Relaxed structures: Im-3m Nb(110) on P42/m La2Pd2O5(100)

10 cells of Nb(110) on 2 of La2Pd2O5(100), with [1-1-1] along [001]; the film is strained by +2.4% and −4.6% in the plane and +1.3% along its normal. The learned potential PET-MAD placed the film on the substrate, for up to three pairs of terminations. DFT then relaxed up to 6 Å on each side of the interface, with the rest of the substrate held and the rest of the film rigid, and the same atoms of each slab alone.

The interface (La32Nb50O80Pd32), relaxed in r2SCAN+rVV10:
194
Lattice="5.6108 0 0 0 13.3557 0 0 0 50.4" pbc="T T F"
O 4.082 0.408 6.567
O 4.082 7.086 6.567
La 5.45 1.923 7.272
La 5.45 8.601 7.272
O 4.24 3.913 7.841
O 1.417 3.99 7.791
O 4.24 10.591 7.841
O 1.417 10.667 7.791
La 2.979 5.958 8.097
La 2.979 12.636 8.097
Pd 2.761 2.702 8.557
Pd 2.761 9.38 8.557
O 1.38 1.311 9.086
Pd 0.048 4.626 9.124
O 1.38 7.989 9.086
Pd 0.048 11.304 9.124
O 4.141 1.349 9.213
O 4.141 8.027 9.213
Pd 5.609 2.057 10.435
O 1.47 5.348 10.394
O 4.185 5.35 10.357
Pd 5.609 8.735 10.435
O 1.47 12.026 10.394
O 4.185 12.028 10.357
Pd 2.825 3.996 11.048
Pd 2.825 10.674 11.048
La 2.797 0.708 11.343
La 2.797 7.385 11.343
O 1.382 2.719 11.768
O 4.261 2.724 11.787
O 1.382 9.397 11.768
O 4.261 9.402 11.787
La 0 4.918 12.39
La 0 11.596 12.39
O 1.403 0 13.103
O 4.208 0 13.103
O 1.403 6.678 13.103
O 4.208 6.678 13.103
La 0 1.76 13.816
La 0 8.438 13.816
O 1.36 3.973 14.442
O 4.251 3.973 14.442
O 1.36 10.651 14.442
O 4.251 10.651 14.442
La 2.805 5.965 14.863
La 2.805 12.643 14.863
Pd 2.805 2.705 15.167
Pd 2.805 9.383 15.167
O 1.445 1.339 15.808
O 4.165 1.339 15.808
Pd 0 4.614 15.808
O 1.445 8.017 15.808
O 4.165 8.017 15.808
Pd 0 11.291 15.808
Pd 0 2.064 17.076
O 1.445 5.339 17.076
O 4.165 5.339 17.076
Pd 0 8.742 17.076
O 1.445 12.017 17.076
O 4.165 12.017 17.076
Pd 2.805 3.973 17.717
Pd 2.805 10.651 17.717
La 2.805 0.713 18.021
La 2.805 7.391 18.021
O 1.36 2.705 18.442
O 4.251 2.705 18.442
O 1.36 9.383 18.442
O 4.251 9.383 18.442
La 0 4.918 19.068
La 0 11.596 19.068
O 1.403 0 19.781
O 4.208 0 19.781
O 1.403 6.678 19.781
O 4.208 6.678 19.781
La 0 1.76 20.494
La 0 8.438 20.494
O 1.36 3.973 21.119
O 4.251 3.973 21.119
O 1.36 10.651 21.119
O 4.251 10.651 21.119
La 2.805 5.965 21.541
La 2.805 12.643 21.541
Pd 2.805 2.705 21.845
Pd 2.805 9.383 21.845
O 1.445 1.339 22.486
O 4.165 1.339 22.486
Pd 0 4.614 22.486
O 1.445 8.017 22.486
O 4.165 8.017 22.486
Pd 0 11.291 22.486
Pd 0 2.064 23.754
O 1.445 5.339 23.754
O 4.165 5.339 23.754
Pd 0 8.742 23.754
O 1.445 12.017 23.754
O 4.165 12.017 23.754
Pd 2.805 3.973 24.394
Pd 2.805 10.651 24.394
La 2.805 0.713 24.699
La 2.805 7.391 24.699
O 1.36 2.705 25.12
O 4.251 2.705 25.12
O 1.36 9.383 25.12
O 4.251 9.383 25.12
La 0 4.918 25.746
La 0 11.596 25.746
O 1.403 0 26.459
O 4.208 0 26.459
O 1.403 6.678 26.459
O 4.208 6.678 26.459
La 0 1.76 27.172
La 0 8.438 27.172
O 4.215 3.868 27.693
O 1.422 10.607 27.651
O 4.335 10.601 27.75
O 1.299 3.963 27.944
La 2.894 12.515 28.145
La 2.772 5.961 28.17
Pd 2.838 9.376 28.513
Pd 2.808 2.676 28.623
Pd 0.122 11.355 28.984
O 4.101 1.222 29.082
O 1.491 8.058 29.113
Pd 5.415 4.646 29.155
O 4.102 8.02 29.232
O 1.685 1.812 30.083
O 1.571 12.236 30.172
O 1.115 5.613 30.338
O 4.383 11.969 30.343
O 3.87 5.311 30.356
Pd 5.291 8.427 30.903
La 3.237 0.354 31.231
La 2.162 3.802 31.224
La 2.49 7.349 31.185
La 0.48 11.091 31.777
Pd 4.841 4.662 32.206
Pd 3.324 10.043 32.156
Pd 5.535 2.055 32.348
O 0.616 8.24 32.897
O 2.509 2.57 33.329
O 1.62 5.429 33.269
O 2.051 12.683 33.339
O 4.901 12.65 33.321
O 3.841 7.295 33.366
Nb 5.606 6.416 34.111
Nb 1.808 8.999 34.443
Nb 4.636 8.977 34.429
Nb 3.965 3.534 34.517
Nb 1.073 3.694 34.494
Nb 3.487 11.562 34.506
Nb 2.196 0.966 34.571
Nb 5.04 0.892 34.655
Nb 2.863 6.171 34.693
Nb 0.683 11.653 34.74
Nb 4.841 4.999 36.814
Nb 0.957 7.602 36.798
Nb 0.329 2.304 36.911
Nb 3.153 2.311 36.937
Nb 2.039 4.948 36.946
Nb 3.751 7.655 36.893
Nb 2.617 10.249 36.915
Nb 5.432 10.238 36.931
Nb 4.262 12.948 36.933
Nb 1.449 12.968 36.958
Nb 2.328 0.948 39.268
Nb 5.133 0.948 39.268
Nb 1.205 3.619 39.268
Nb 4.011 3.619 39.268
Nb 0.083 6.29 39.268
Nb 2.889 6.29 39.268
Nb 1.766 8.961 39.268
Nb 4.572 8.961 39.268
Nb 0.644 11.632 39.268
Nb 3.45 11.632 39.268
Nb 0.364 2.282 41.631
Nb 3.169 2.282 41.631
Nb 2.047 4.953 41.631
Nb 4.852 4.953 41.631
Nb 0.925 7.624 41.631
Nb 3.73 7.624 41.631
Nb 2.608 10.296 41.631
Nb 5.413 10.296 41.631
Nb 1.486 12.967 41.631
Nb 4.291 12.967 41.631
Nb 2.327 0.948 43.887
Nb 5.133 0.948 43.887
Nb 1.205 3.619 43.887
Nb 4.011 3.619 43.887
Nb 0.083 6.29 43.887
Nb 2.888 6.29 43.887
Nb 1.766 8.961 43.887
Nb 4.572 8.961 43.887
Nb 0.644 11.632 43.887
Nb 3.449 11.632 43.887

The strained slab of Im-3m Nb(110) alone (Nb50), relaxed in r2SCAN+rVV10:
50
Lattice="5.6108 0 0 0 13.3557 0 0 0 22.4" pbc="T T F"
Nb 2.381 0.959 6.581
Nb 5.182 0.963 6.578
Nb 1.255 3.632 6.58
Nb 4.065 3.631 6.579
Nb 0.136 6.302 6.581
Nb 2.94 6.304 6.582
Nb 1.817 8.974 6.581
Nb 4.623 8.975 6.582
Nb 0.697 11.642 6.579
Nb 3.499 11.647 6.58
Nb 0.415 2.3 8.84
Nb 3.221 2.3 8.84
Nb 2.098 4.971 8.841
Nb 4.904 4.97 8.841
Nb 0.976 7.642 8.841
Nb 3.781 7.642 8.842
Nb 2.659 10.313 8.84
Nb 5.464 10.313 8.84
Nb 1.538 12.984 8.84
Nb 4.342 12.985 8.84
Nb 2.381 0.968 11.202
Nb 5.187 0.968 11.202
Nb 1.259 3.639 11.202
Nb 4.064 3.639 11.202
Nb 0.137 6.31 11.202
Nb 2.942 6.31 11.202
Nb 1.82 8.981 11.202
Nb 4.626 8.981 11.202
Nb 0.698 11.652 11.202
Nb 3.503 11.652 11.202
Nb 0.417 2.302 13.565
Nb 3.223 2.302 13.565
Nb 2.101 4.973 13.565
Nb 4.906 4.973 13.565
Nb 0.979 7.644 13.565
Nb 3.784 7.644 13.565
Nb 2.662 10.316 13.565
Nb 5.467 10.316 13.565
Nb 1.54 12.987 13.565
Nb 4.345 12.987 13.565
Nb 2.381 0.968 15.822
Nb 5.186 0.968 15.822
Nb 1.259 3.639 15.822
Nb 4.064 3.639 15.822
Nb 0.137 6.31 15.822
Nb 2.942 6.31 15.822
Nb 1.82 8.981 15.822
Nb 4.625 8.981 15.822
Nb 0.698 11.652 15.822
Nb 3.503 11.652 15.822
